Relaxed structures: Cr(110) on V2C(111) (ζ-Fe2N structure)

The metal film is strained to fit the substrate, and the learned potential PET-MAD placed it. DFT then relaxed the substrate's upper half and the film's two nearest planes, with the rest of the film rigid.

The substrate's slab alone (24 C and 48 V atoms), relaxed in r2SCAN+rVV10:
72
Lattice="-3.0155 6.6322 0 -10.4333 -6.6322 0 0 0 26.1005" pbc="T T F"
V -10.901 0.775 5.5
V -4.177 0.775 5.5
V -8.181 0.414 6.039
V -1.457 0.414 6.039
C -8.032 -1.559 6.149
C -9.519 1.931 6.113
C -2.794 1.931 6.113
C -4.323 5.074 6.149
V -6.08 -1.429 6.28
V -2.371 5.203 6.28
V -9.956 -1.666 6.545
V -3.232 -1.666 6.545
C -9.908 -3.612 6.844
V -7.922 -3.432 6.836
C -6.199 3.021 6.844
V -4.213 3.2 6.836
C -11.374 -0.273 6.992
C -4.649 -0.273 6.992
V -8.149 2.971 7.198
V -1.425 2.971 7.198
V -9.802 -5.524 7.429
V -6.093 1.109 7.429
V -9.98 0.838 7.928
V -3.256 0.838 7.928
V -7.927 -0.921 8.219
V -4.218 5.711 8.219
V -11.799 -1.198 8.692
V -5.074 -1.198 8.692
V -9.722 -3.101 8.929
V -6.013 3.531 8.929
C -11.707 -3.174 9.151
C -13.215 0.142 9.151
C -6.491 0.142 9.151
C -7.998 3.458 9.151
V -6.968 -3.331 9.323
V -3.259 3.301 9.323
V -7.872 1.538 9.69
V -1.147 1.538 9.69
C -8.334 -1.956 9.863
C -9.846 1.375 9.874
C -3.122 1.375 9.874
C -4.625 4.676 9.863
V -8.819 -5.341 10.079
V -5.11 1.291 10.079
V -9.752 -0.606 10.328
V -3.027 -0.606 10.328
V -6.908 -0.881 10.801
V -3.2 5.751 10.801
V -11.577 -2.642 11.092
V -4.852 -2.642 11.092
V -8.74 -2.915 11.589
V -5.031 3.717 11.589
V -9.698 1.854 11.823
V -2.974 1.854 11.823
C -10.181 -1.531 12.026
C -3.457 -1.531 12.026
V -10.619 -5.006 12.181
C -8.634 -4.827 12.172
V -6.91 1.627 12.181
C -4.925 1.806 12.172
V -11.6 -0.139 12.467
V -4.876 -0.139 12.467
V -8.752 -0.375 12.742
V -2.028 -0.376 12.742
C -6.801 -0.246 12.87
C -8.327 2.896 12.906
C -1.603 2.896 12.906
C -3.092 6.387 12.87
V -6.65 -2.218 12.974
V -2.941 4.414 12.974
V -10.648 -2.585 13.516
V -6.939 4.047 13.516

The strained film alone (56 Cr atoms), relaxed in r2SCAN+rVV10:
56
Lattice="-3.0155 6.6322 0 -10.4333 -6.6322 0 0 0 26.1005" pbc="T T F"
Cr -9.278 -5.029 15.744
Cr -6.827 -4.082 15.744
Cr -11.1 -3.134 15.744
Cr -8.649 -2.187 15.744
Cr -6.198 -1.24 15.744
Cr -10.471 -0.292 15.744
Cr -3.747 -0.292 15.744
Cr -8.02 0.655 15.744
Cr -1.295 0.655 15.744
Cr -5.569 1.603 15.744
Cr -3.118 2.55 15.744
Cr -7.391 3.498 15.744
Cr -4.94 4.445 15.744
Cr -2.489 5.393 15.744
Cr -8.963 -3.608 17.806
Cr -6.512 -2.661 17.806
Cr -10.785 -1.713 17.806
Cr -4.061 -1.713 17.806
Cr -8.334 -0.766 17.806
Cr -1.61 -0.766 17.806
Cr -12.608 0.182 17.806
Cr -5.883 0.182 17.806
Cr -10.156 1.129 17.806
Cr -3.432 1.129 17.806
Cr -7.705 2.077 17.806
Cr -0.981 2.077 17.806
Cr -5.254 3.024 17.806
Cr -2.803 3.972 17.806
Cr -9.278 -5.029 19.875
Cr -6.827 -4.082 19.875
Cr -11.1 -3.134 19.875
Cr -8.649 -2.187 19.875
Cr -6.198 -1.239 19.875
Cr -10.471 -0.292 19.875
Cr -3.747 -0.292 19.875
Cr -8.02 0.655 19.875
Cr -1.295 0.655 19.875
Cr -5.569 1.603 19.875
Cr -3.118 2.55 19.875
Cr -7.391 3.498 19.875
Cr -4.94 4.445 19.875
Cr -2.489 5.393 19.875
Cr -8.963 -3.608 21.957
Cr -6.512 -2.661 21.957
Cr -10.785 -1.713 21.957
Cr -4.061 -1.713 21.957
Cr -8.334 -0.766 21.957
Cr -1.61 -0.766 21.957
Cr -12.608 0.182 21.957
Cr -5.883 0.182 21.957
Cr -10.156 1.129 21.957
Cr -3.432 1.129 21.957
Cr -7.705 2.077 21.957
Cr -0.981 2.077 21.957
Cr -5.254 3.024 21.957
Cr -2.803 3.972 21.957

The substrate's slab alone (24 C and 48 V atoms), relaxed in r2SCAN+rVV10:
72
Lattice="-3.0155 6.6322 0 -10.4333 -6.6322 0 0 0 26.1005" pbc="T T F"
V -10.901 0.775 5.5
V -4.177 0.775 5.5
V -8.181 0.414 6.039
V -1.457 0.414 6.039
C -8.032 -1.559 6.149
C -9.519 1.931 6.113
C -2.794 1.931 6.113
C -4.323 5.074 6.149
V -6.08 -1.429 6.28
V -2.371 5.203 6.28
V -9.956 -1.666 6.545
V -3.232 -1.666 6.545
C -9.908 -3.612 6.844
V -7.922 -3.432 6.836
C -6.199 3.021 6.844
V -4.213 3.2 6.836
C -11.374 -0.273 6.992
C -4.649 -0.273 6.992
V -8.149 2.971 7.198
V -1.425 2.971 7.198
V -9.802 -5.524 7.429
V -6.093 1.109 7.429
V -9.98 0.838 7.928
V -3.256 0.838 7.928
V -7.927 -0.921 8.219
V -4.218 5.711 8.219
V -11.799 -1.198 8.692
V -5.074 -1.198 8.692
V -9.722 -3.101 8.929
V -6.013 3.531 8.929
C -11.707 -3.174 9.151
C -13.215 0.142 9.151
C -6.491 0.142 9.151
C -7.998 3.458 9.151
V -6.968 -3.331 9.323
V -3.259 3.301 9.323
V -7.879 1.536 9.694
V -1.155 1.536 9.694
C -8.338 -1.948 9.865
C -9.857 1.38 9.875
C -3.132 1.38 9.875
C -4.628 4.684 9.865
V -8.834 -5.335 10.097
V -5.125 1.297 10.097
V -9.756 -0.597 10.32
V -3.032 -0.597 10.32
V -6.9 -0.887 10.796
V -3.191 5.745 10.796
V -11.579 -2.647 11.101
V -4.855 -2.647 11.101
V -8.763 -2.893 11.572
V -5.054 3.739 11.573
V -9.726 1.854 11.826
V -3.002 1.854 11.826
C -10.188 -1.523 12.033
C -3.464 -1.522 12.032
V -10.653 -5.019 12.19
C -8.669 -4.793 12.203
V -6.943 1.614 12.19
C -4.96 1.839 12.203
V -11.615 -0.134 12.412
V -4.891 -0.134 12.413
V -8.78 -0.401 12.832
V -2.055 -0.401 12.832
C -6.819 -0.253 12.87
C -8.369 2.872 12.91
C -1.645 2.872 12.909
C -3.11 6.38 12.87
V -6.684 -2.236 12.964
V -2.975 4.397 12.965
V -10.642 -2.593 13.568
V -6.928 4.036 13.566
